Relaxed structures from a DFT study of interstitial H at the Ga core of the 30° Shockley partial in GaAs (F-43m)

They can include metastable forms and reference structures, such as a clean host or a free molecule. Learned potentials proposed many of the starting structures, and made any amorphous part.

The defect in the perfect supercell (As288Ga288H, charge -1), relaxed in r2SCAN:
577
Lattice="20.8284 -19.6372 0 20.8284 19.6372 0 0 0 16.0337" pbc="T T T"
As 37.026 -4.105 0
As 32.345 -0.715 -0.001
Ga 34.689 -0.013 -0.001
As 34.724 2.462 -0.001
Ga 32.397 6.545 -0.002
Ga 28.971 -3.314 1.915
Ga 19.664 -16.368 2.002
As 19.668 -13.912 2.002
As 26.609 -13.912 2.002
Ga 15.038 -13.092 2.002
Ga 21.981 -13.093 2.002
As 15.039 -10.637 2.003
As 21.983 -10.639 2.002
As 28.922 -10.641 2.001
Ga 10.411 -9.819 2.002
Ga 17.354 -9.82 2.002
Ga 24.297 -9.818 2.001
Ga 31.233 -9.814 2
As 10.411 -7.364 2.002
As 17.354 -7.365 2.003
As 24.299 -7.365 2.002
As 31.221 -7.368 1.988
Ga 33.54 -6.584 2.018
Ga 12.725 -6.547 2.002
Ga 19.669 -6.548 2.002
Ga 26.615 -6.542 1.994
As 5.783 -4.092 2.002
As 12.726 -4.092 2.002
As 19.669 -4.094 2.002
As 26.629 -4.091 1.998
Ga 8.096 -3.273 2.002
Ga 15.04 -3.275 2.002
Ga 21.986 -3.278 2.002
Ga 35.846 -3.283 2
As 1.151 -0.821 2.001
As 8.096 -0.819 2.002
As 15.04 -0.82 2.002
As 21.984 -0.823 2.002
As 28.913 -0.842 2.006
As 35.863 -0.819 2.01
Ga 3.463 -0.003 2.002
Ga 10.41 0 2.002
Ga 17.355 -0.004 2.002
Ga 24.301 -0.007 2
Ga 31.206 0.015 2.018
Ga 38.17 -0.005 2.007
As 24.299 2.449 2.002
As 3.466 2.452 2.002
As 10.411 2.453 2.002
As 17.355 2.451 2.002
As 31.235 2.469 2.012
As 38.181 2.453 2.001
Ga 5.78 3.272 2.002
Ga 12.725 3.273 2.002
Ga 19.67 3.269 2.002
Ga 26.615 3.267 2.002
Ga 33.557 3.272 1.995
As 12.725 5.726 2.002
As 19.669 5.723 2.002
As 26.612 5.724 2.003
As 33.552 5.729 2.004
Ga 8.094 6.545 2.002
Ga 15.04 6.544 2.001
Ga 21.984 6.542 2.002
Ga 28.925 6.545 2.002
As 15.039 8.996 2.001
As 21.983 8.997 2.002
As 28.925 9.001 2.002
Ga 17.353 9.816 2.004
Ga 24.297 9.816 2.002
As 17.353 12.267 2.005
As 24.297 12.271 2.002
Ga 19.665 13.089 2.003
Ga 26.61 13.09 2.002
As 19.67 15.544 2.004
Ga 21.98 16.36 2.003
As 33.562 -4.155 2.102
As 20.824 -17.186 4.007
Ga 23.137 -16.366 4.007
As 16.195 -13.913 4.006
As 23.139 -13.912 4.007
Ga 18.509 -13.095 4.006
Ga 25.453 -13.091 4.006
As 11.567 -10.636 4.008
As 18.51 -10.639 4.007
As 25.454 -10.638 4.006
Ga 13.882 -9.819 4.007
Ga 20.825 -9.821 4.006
Ga 27.769 -9.815 4.005
As 13.882 -7.365 4.007
As 20.826 -7.367 4.006
As 27.77 -7.363 4.003
Ga 9.253 -6.546 4.006
Ga 16.197 -6.548 4.007
Ga 23.142 -6.548 4.005
Ga 30.09 -6.543 4.001
As 9.255 -4.091 4.006
As 16.197 -4.093 4.006
As 23.144 -4.094 4.005
As 30.061 -4.09 3.995
As 37.043 -4.092 4.009
Ga 4.625 -3.274 4.006
Ga 11.569 -3.274 4.006
Ga 18.512 -3.277 4.006
Ga 25.465 -3.28 3.997
Ga 32.373 -3.286 4.034
As 4.624 -0.819 4.006
As 11.568 -0.819 4.006
As 18.512 -0.822 4.006
As 25.451 -0.824 4.008
As 32.394 -0.825 4.002
As 39.341 -0.824 4.007
Ga 6.938 0 4.006
Ga 13.883 -0.001 4.006
Ga 20.828 -0.005 4.005
Ga 27.768 -0.012 4.002
Ga 34.712 -0.004 4.006
As 20.827 2.45 4.006
As 27.769 2.448 4.007
As 6.939 2.454 4.006
As 13.883 2.452 4.006
As 34.706 2.454 4.007
Ga 9.253 3.273 4.006
Ga 16.198 3.27 4.006
Ga 23.143 3.268 4.005
Ga 30.08 3.28 4.011
Ga 37.021 3.267 4.005
As 9.254 5.727 4.006
As 16.198 5.723 4.005
As 23.141 5.723 4.006
As 30.079 5.734 4.011
Ga 11.568 6.548 4.006
Ga 18.513 6.541 4.007
Ga 25.455 6.542 4.006
Ga 32.396 6.546 4.007
As 11.568 9 4.004
As 18.513 8.994 4.007
As 25.454 8.998 4.006
Ga 13.888 9.807 4.013
Ga 20.826 9.816 4.006
Ga 27.768 9.818 4.006
As 13.891 12.254 4.015
As 20.826 12.27 4.006
As 27.768 12.273 4.006
Ga 16.2 13.095 4.011
Ga 23.139 13.089 4.006
As 23.142 15.544 4.006
Ga 18.518 16.356 4.017
Ga 20.822 19.633 4.007
Ga 19.664 -16.369 6.01
As 19.666 -13.914 6.011
As 26.611 -13.91 6.011
Ga 15.038 -13.095 6.011
Ga 21.98 -13.094 6.011
As 15.038 -10.639 6.011
As 21.982 -10.64 6.011
As 28.926 -10.637 6.01
Ga 10.41 -9.818 6.011
Ga 17.353 -9.822 6.011
Ga 24.297 -9.82 6.01
As 10.41 -7.364 6.011
As 17.353 -7.367 6.011
As 24.297 -7.366 6.01
As 31.24 -7.365 6.01
Ga 12.725 -6.547 6.011
Ga 19.669 -6.549 6.01
Ga 26.614 -6.548 6.008
Ga 33.556 -6.55 6.01
As 5.785 -4.092 6.01
As 12.725 -4.092 6.011
As 19.669 -4.095 6.01
As 26.607 -4.094 6.012
As 33.557 -4.095 6.02
Ga 8.098 -3.273 6.01
Ga 15.04 -3.275 6.011
Ga 21.985 -3.278 6.008
Ga 28.923 -3.281 6.005
Ga 35.876 -3.283 6.006
As 1.155 -0.821 6.011
As 8.097 -0.819 6.01
As 15.04 -0.821 6.01
As 21.982 -0.823 6.011
As 28.924 -0.824 6.01
As 35.865 -0.825 6.012
Ga 3.467 -0.002 6.011
Ga 10.411 0 6.01
Ga 17.355 -0.005 6.01
Ga 24.297 -0.006 6.011
Ga 31.241 -0.008 6.005
Ga 38.179 -0.008 6.009
As 17.355 2.449 6.01
As 24.297 2.45 6.011
As 38.179 2.449 6.01
As 3.468 2.453 6.011
As 10.411 2.454 6.01
As 31.237 2.451 6.011
Ga 5.781 3.273 6.011
Ga 12.726 3.272 6.01
Ga 19.671 3.268 6.01
Ga 26.613 3.267 6.009
Ga 33.551 3.269 6.011
As 12.726 5.725 6.01
As 19.67 5.722 6.01
As 26.611 5.724 6.011
As 33.551 5.726 6.012
Ga 8.097 6.547 6.01
Ga 15.043 6.538 6.013
Ga 21.984 6.541 6.01
Ga 28.923 6.548 6.014
As 15.045 8.988 6.015
As 21.984 8.996 6.01
As 28.924 9.002 6.012
Ga 10.414 9.82 6.009
Ga 17.357 9.814 6.012
Ga 24.297 9.816 6.01
As 17.357 12.266 6.012
As 24.298 12.27 6.01
Ga 19.67 13.087 6.012
Ga 26.611 13.091 6.01
As 19.68 15.541 6.016
Ga 21.988 16.361 6.014
As 20.823 -17.186 8.015
Ga 23.137 -16.367 8.015
As 16.195 -13.914 8.015
As 23.139 -13.912 8.015
Ga 18.508 -13.096 8.015
Ga 25.453 -13.092 8.015
As 11.567 -10.637 8.015
As 18.51 -10.64 8.015
As 25.455 -10.638 8.015
Ga 13.881 -9.821 8.015
Ga 20.824 -9.822 8.015
Ga 27.77 -9.818 8.015
As 13.882 -7.366 8.015
As 20.825 -7.367 8.015
As 27.769 -7.364 8.015
Ga 9.253 -6.545 8.015
Ga 16.196 -6.548 8.015
Ga 23.141 -6.549 8.015
Ga 30.086 -6.545 8.015
As 9.254 -4.091 8.015
As 16.197 -4.094 8.015
As 23.137 -4.095 8.015
As 30.082 -4.091 8.015
As 37.027 -4.096 8.016
Ga 4.63 -3.274 8.015
Ga 11.568 -3.273 8.015
Ga 18.513 -3.277 8.015
Ga 25.452 -3.278 8.015
Ga 32.401 -3.28 8.015
As 4.627 -0.819 8.015
As 11.568 -0.819 8.015
As 18.51 -0.822 8.015
As 25.454 -0.822 8.015
As 32.393 -0.822 8.015
As 39.338 -0.823 8.015
Ga 6.94 0 8.015
Ga 13.883 -0.002 8.015
Ga 20.826 -0.006 8.015
Ga 27.772 -0.007 8.015
Ga 34.709 -0.009 8.015
As 20.826 2.449 8.015
As 34.708 2.449 8.015
As 6.94 2.454 8.015
As 13.883 2.452 8.015
As 27.768 2.45 8.015
Ga 9.254 3.274 8.015
Ga 16.199 3.266 8.015
Ga 23.142 3.268 8.015
Ga 30.083 3.267 8.015
Ga 37.022 3.266 8.015
As 9.255 5.727 8.015
As 16.201 5.717 8.015
As 23.14 5.723 8.015
As 30.081 5.725 8.015
Ga 11.57 6.546 8.015
Ga 18.514 6.54 8.015
Ga 25.455 6.542 8.015
Ga 32.395 6.544 8.015
As 11.57 8.998 8.015
As 18.515 8.993 8.015
As 25.454 8.998 8.015
Ga 13.885 9.815 8.015
Ga 20.828 9.814 8.015
Ga 27.766 9.82 8.015
As 13.886 12.268 8.015
As 20.829 12.267 8.015
As 27.767 12.275 8.015
Ga 16.2 13.088 8.015
Ga 23.142 13.088 8.015
As 23.149 15.543 8.015
Ga 18.512 16.358 8.015
Ga 20.822 19.632 8.015
Ga 19.664 -16.369 10.02
As 19.666 -13.914 10.019
As 26.611 -13.91 10.019
Ga 15.038 -13.095 10.02
Ga 21.98 -13.094 10.019
As 15.038 -10.639 10.019
As 21.982 -10.64 10.019
As 28.926 -10.637 10.02
Ga 17.353 -9.822 10.019
Ga 24.297 -9.82 10.019
As 10.41 -7.364 10.019
As 17.353 -7.367 10.019
As 24.297 -7.366 10.019
As 31.24 -7.365 10.02
Ga 12.725 -6.547 10.019
Ga 19.668 -6.549 10.019
Ga 26.614 -6.548 10.022
Ga 33.556 -6.55 10.019
As 5.785 -4.092 10.021
As 12.725 -4.092 10.019
As 19.669 -4.095 10.02
As 26.607 -4.094 10.018
As 33.557 -4.095 10.009
Ga 8.098 -3.273 10.02
Ga 15.04 -3.275 10.019
Ga 21.985 -3.278 10.022
Ga 28.923 -3.281 10.024
Ga 35.876 -3.284 10.027
As 1.155 -0.821 10.019
As 8.097 -0.819 10.02
As 15.04 -0.821 10.019
As 21.982 -0.823 10.019
As 28.924 -0.824 10.02
As 35.865 -0.826 10.018
Ga 3.467 -0.002 10.019
Ga 10.411 0 10.019
Ga 17.355 -0.005 10.02
Ga 24.297 -0.006 10.019
Ga 31.241 -0.008 10.025
Ga 38.178 -0.008 10.021
As 17.355 2.449 10.02
As 24.297 2.45 10.019
As 38.179 2.449 10.02
As 3.468 2.453 10.019
As 10.411 2.453 10.019
As 31.237 2.451 10.02
Ga 5.781 3.273 10.019
Ga 12.726 3.272 10.019
Ga 19.671 3.268 10.019
Ga 26.613 3.267 10.021
Ga 33.551 3.269 10.02
As 12.726 5.725 10.019
As 19.67 5.722 10.02
As 26.611 5.724 10.019
As 33.551 5.726 10.019
Ga 8.097 6.547 10.019
Ga 15.043 6.537 10.017
Ga 21.984 6.541 10.02
Ga 28.923 6.548 10.017
As 15.045 8.988 10.014
As 21.984 8.996 10.02
As 28.924 9.002 10.018
Ga 10.414 9.819 10.02
Ga 17.357 9.814 10.018
Ga 24.297 9.816 10.02
Ga 31.238 9.819 10.019
As 17.357 12.266 10.019
As 24.298 12.27 10.02
Ga 19.67 13.087 10.018
Ga 26.611 13.091 10.02
As 19.68 15.541 10.014
Ga 21.988 16.361 10.016
As 20.824 -17.186 12.024
Ga 23.137 -16.366 12.023
As 16.195 -13.913 12.024
As 23.139 -13.912 12.023
Ga 18.509 -13.095 12.024
Ga 25.453 -13.091 12.023
As 11.567 -10.636 12.023
As 18.51 -10.64 12.023
As 25.454 -10.638 12.024
Ga 13.882 -9.82 12.023
Ga 20.825 -9.821 12.024
Ga 27.768 -9.815 12.024
As 13.882 -7.365 12.023
As 20.826 -7.367 12.023
As 27.77 -7.363 12.027
Ga 9.253 -6.546 12.024
Ga 16.197 -6.548 12.023
Ga 23.142 -6.548 12.025
Ga 30.089 -6.543 12.028
As 9.255 -4.092 12.024
As 16.197 -4.093 12.023
As 23.145 -4.094 12.025
As 30.06 -4.091 12.035
As 37.041 -4.09 12.026
Ga 4.625 -3.274 12.024
Ga 11.569 -3.274 12.023
Ga 18.512 -3.277 12.024
Ga 25.465 -3.28 12.033
Ga 32.372 -3.287 11.995
As 4.624 -0.819 12.024
As 11.568 -0.819 12.023
As 18.512 -0.822 12.024
As 25.451 -0.824 12.022
As 32.394 -0.825 12.029
As 39.34 -0.824 12.023
Ga 6.938 0 12.024
Ga 13.883 -0.002 12.023
Ga 20.828 -0.005 12.024
Ga 27.768 -0.012 12.028
Ga 34.712 -0.004 12.024
As 20.827 2.45 12.024
As 27.769 2.448 12.023
As 6.939 2.454 12.024
As 13.883 2.452 12.023
As 34.706 2.454 12.024
Ga 9.253 3.273 12.023
Ga 16.198 3.269 12.024
Ga 23.143 3.268 12.024
Ga 30.08 3.28 12.02
Ga 37.021 3.267 12.026
As 9.254 5.726 12.024
As 16.198 5.723 12.024
As 23.141 5.723 12.024
As 30.079 5.734 12.02
Ga 11.568 6.548 12.023
Ga 18.513 6.541 12.023
Ga 25.455 6.542 12.024
Ga 32.396 6.546 12.023
As 11.568 8.999 12.026
As 18.513 8.994 12.023
As 25.454 8.998 12.024
Ga 13.888 9.807 12.016
Ga 20.826 9.816 12.024
Ga 27.768 9.818 12.024
As 13.891 12.253 12.014
As 20.826 12.27 12.024
As 27.768 12.273 12.024
Ga 16.2 13.097 12.019
Ga 23.139 13.089 12.024
As 23.142 15.544 12.024
Ga 18.516 16.355 12.014
Ga 20.822 19.633 12.023
As 33.559 -4.157 13.928
Ga 19.664 -16.368 14.028
As 19.668 -13.912 14.028
As 26.609 -13.912 14.028
Ga 15.038 -13.092 14.028
Ga 21.981 -13.093 14.028
As 15.039 -10.637 14.027
As 21.983 -10.639 14.028
As 28.922 -10.641 14.028
Ga 17.354 -9.82 14.027
Ga 24.297 -9.818 14.028
Ga 31.233 -9.814 14.03
As 10.411 -7.364 14.028
As 17.354 -7.365 14.027
As 24.299 -7.365 14.028
As 31.22 -7.369 14.042
Ga 33.539 -6.585 14.009
Ga 12.725 -6.547 14.028
Ga 19.669 -6.548 14.028
Ga 26.615 -6.542 14.036
As 5.783 -4.092 14.028
As 12.726 -4.092 14.028
As 19.669 -4.094 14.028
As 26.63 -4.091 14.033
Ga 8.096 -3.273 14.028
Ga 15.04 -3.275 14.028
Ga 21.986 -3.278 14.028
Ga 35.842 -3.282 14.036
As 1.151 -0.821 14.029
As 8.096 -0.819 14.028
As 15.04 -0.82 14.028
As 21.984 -0.823 14.028
As 28.913 -0.842 14.025
As 35.863 -0.817 14.021
Ga 3.463 -0.003 14.028
Ga 10.41 0 14.027
Ga 17.355 -0.004 14.028
Ga 24.301 -0.007 14.03
Ga 31.206 0.015 14.012
Ga 38.17 -0.005 14.023
As 24.299 2.449 14.028
As 3.466 2.452 14.028
As 10.411 2.453 14.027
As 17.355 2.45 14.028
As 31.235 2.468 14.019
As 38.181 2.453 14.03
Ga 5.78 3.272 14.028
Ga 12.725 3.272 14.027
Ga 19.67 3.269 14.028
Ga 26.615 3.267 14.028
Ga 33.557 3.272 14.036
As 12.725 5.726 14.028
As 19.669 5.723 14.028
As 26.612 5.724 14.028
As 33.552 5.729 14.027
Ga 8.094 6.545 14.028
Ga 15.04 6.544 14.028
Ga 21.984 6.542 14.028
Ga 28.925 6.545 14.028
As 15.039 8.996 14.028
As 21.983 8.997 14.028
As 28.925 9 14.028
Ga 17.353 9.816 14.026
Ga 24.297 9.816 14.028
Ga 31.239 9.818 14.028
As 17.353 12.267 14.025
As 24.297 12.271 14.028
Ga 19.664 13.089 14.027
Ga 26.61 13.09 14.028
As 19.669 15.543 14.026
Ga 21.98 16.36 14.028
Ga 28.972 -3.314 14.114
As 20.822 -17.187 16.032
Ga 23.135 -16.367 16.032
As 16.201 -13.902 16.032
As 23.139 -13.912 16.032
Ga 18.513 -13.088 16.032
Ga 25.453 -13.09 16.032
As 11.568 -10.637 16.032
As 18.513 -10.635 16.032
As 25.457 -10.636 16.032
Ga 13.882 -9.82 16.032
Ga 20.827 -9.818 16.032
Ga 27.772 -9.806 16.032
As 13.882 -7.365 16.032
As 20.827 -7.365 16.032
As 27.784 -7.355 16.032
Ga 9.253 -6.546 16.032
Ga 16.197 -6.548 16.032
Ga 23.142 -6.547 16.032
Ga 30.079 -6.443 16.032
As 9.254 -4.092 16.032
As 16.197 -4.093 16.032
As 23.143 -4.093 16.032
As 30.297 -4.018 16.032
Ga 4.624 -3.275 16.032
Ga 11.568 -3.273 16.032
Ga 18.513 -3.276 16.032
Ga 25.463 -3.284 16.032
Ga 33.058 -3.043 16.031
H 34.617 -2.494 16.024
As 4.624 -0.82 16.032
As 11.568 -0.819 16.032
As 18.512 -0.822 16.032
As 25.459 -0.825 16.032
As 39.328 -0.825 16.032
Ga 6.938 -0.001 16.032
Ga 13.883 -0.001 16.032
Ga 20.828 -0.005 16.032
Ga 27.779 -0.007 16.032
Ga 41.64 -0.007 16.032
As 6.939 2.453 16.032
As 13.883 2.453 16.032
As 20.828 2.45 16.032
As 27.769 2.45 16.032
Ga 9.253 3.273 16.032
Ga 16.198 3.27 16.032
Ga 23.143 3.268 16.032
Ga 30.083 3.271 16.032
Ga 37.023 3.282 16.032
As 9.254 5.726 16.032
As 16.198 5.723 16.032
As 23.141 5.723 16.032
As 30.082 5.728 16.032
Ga 11.568 6.548 16.031
Ga 18.512 6.543 16.032
Ga 25.456 6.542 16.032
As 11.566 8.999 16.031
As 18.511 8.997 16.032
As 25.454 8.998 16.032
Ga 13.881 9.824 16.031
Ga 20.824 9.817 16.032
Ga 27.768 9.818 16.032
As 13.879 12.273 16.031
As 20.824 12.271 16.032
As 27.768 12.273 16.032
Ga 16.199 13.088 16.032
Ga 23.137 13.089 16.032
As 23.14 15.544 16.032
Ga 18.503 16.352 16.032
